Relaxed crystal structures

Tl2PdF5 (P4/mmm), relaxed in r2SCAN:
{"group": "P4/mmm", "cell": {"a": 5.998, "c": 4.247}, "sites": [["Tl", "2e", 0, 0.5, 0.5], ["Pd", "1a", 0, 0, 0], ["F", "1b", 0, 0, 0.5], ["F", "4j", 0.2311, 0.2311, 0]]}

K2PdF5 (P4/mmm), relaxed in r2SCAN:
{"group": "P4/mmm", "cell": {"a": 5.826, "c": 4.18}, "sites": [["K", "2e", 0, 0.5, 0.5], ["Pd", "1a", 0, 0, 0], ["F", "1b", 0, 0, 0.5], ["F", "4j", 0.2376, 0.2376, 0]]}

Tl2VF5 (P4/mmm), relaxed in r2SCAN:
{"group": "P4/mmm", "cell": {"a": 6.165, "c": 3.992}, "sites": [["Tl", "2e", 0, 0.5, 0.5], ["V", "1a", 0, 0, 0], ["F", "1b", 0, 0, 0.5], ["F", "4j", 0.2197, 0.2197, 0]]}

Tl2CoF5 (P4/mmm), relaxed in r2SCAN:
{"group": "P4/mmm", "cell": {"a": 6.21, "c": 3.754}, "sites": [["Tl", "2e", 0, 0.5, 0.5], ["Co", "1a", 0, 0, 0], ["F", "1b", 0, 0, 0.5], ["F", "4j", 0.2094, 0.2094, 0]]}

Tl2FeF5 (P4/mmm), relaxed in r2SCAN:
{"group": "P4/mmm", "cell": {"a": 6.206, "c": 3.942}, "sites": [["Tl", "2e", 0, 0.5, 0.5], ["Fe", "1a", 0, 0, 0], ["F", "1b", 0, 0, 0.5], ["F", "4j", 0.2186, 0.2186, 0]]}

Cs2VF5 (P4/mmm), relaxed in r2SCAN:
{"group": "P4/mmm", "cell": {"a": 6.59, "c": 4.065}, "sites": [["Cs", "2e", 0, 0.5, 0.5], ["V", "1a", 0, 0, 0], ["F", "1b", 0, 0, 0.5], ["F", "4j", 0.2059, 0.2059, 0]]}

Cs2CrF5 (P4/mmm), relaxed in r2SCAN:
{"group": "P4/mmm", "cell": {"a": 6.629, "c": 3.953}, "sites": [["Cs", "2e", 0, 0.5, 0.5], ["Cr", "1a", 0, 0, 0], ["F", "1b", 0, 0, 0.5], ["F", "4j", 0.2029, 0.2029, 0]]}

Rb2VF5 (P4/mmm), relaxed in r2SCAN:
{"group": "P4/mmm", "cell": {"a": 6.187, "c": 4}, "sites": [["Rb", "2e", 0, 0.5, 0.5], ["V", "1a", 0, 0, 0], ["F", "1b", 0, 0, 0.5], ["F", "4j", 0.2189, 0.2189, 0]]}

K2VF5 (P4/mmm), relaxed in r2SCAN:
{"group": "P4/mmm", "cell": {"a": 5.926, "c": 3.947}, "sites": [["K", "2e", 0, 0.5, 0.5], ["V", "1a", 0, 0, 0], ["F", "1b", 0, 0, 0.5], ["F", "4j", 0.228, 0.228, 0]]}
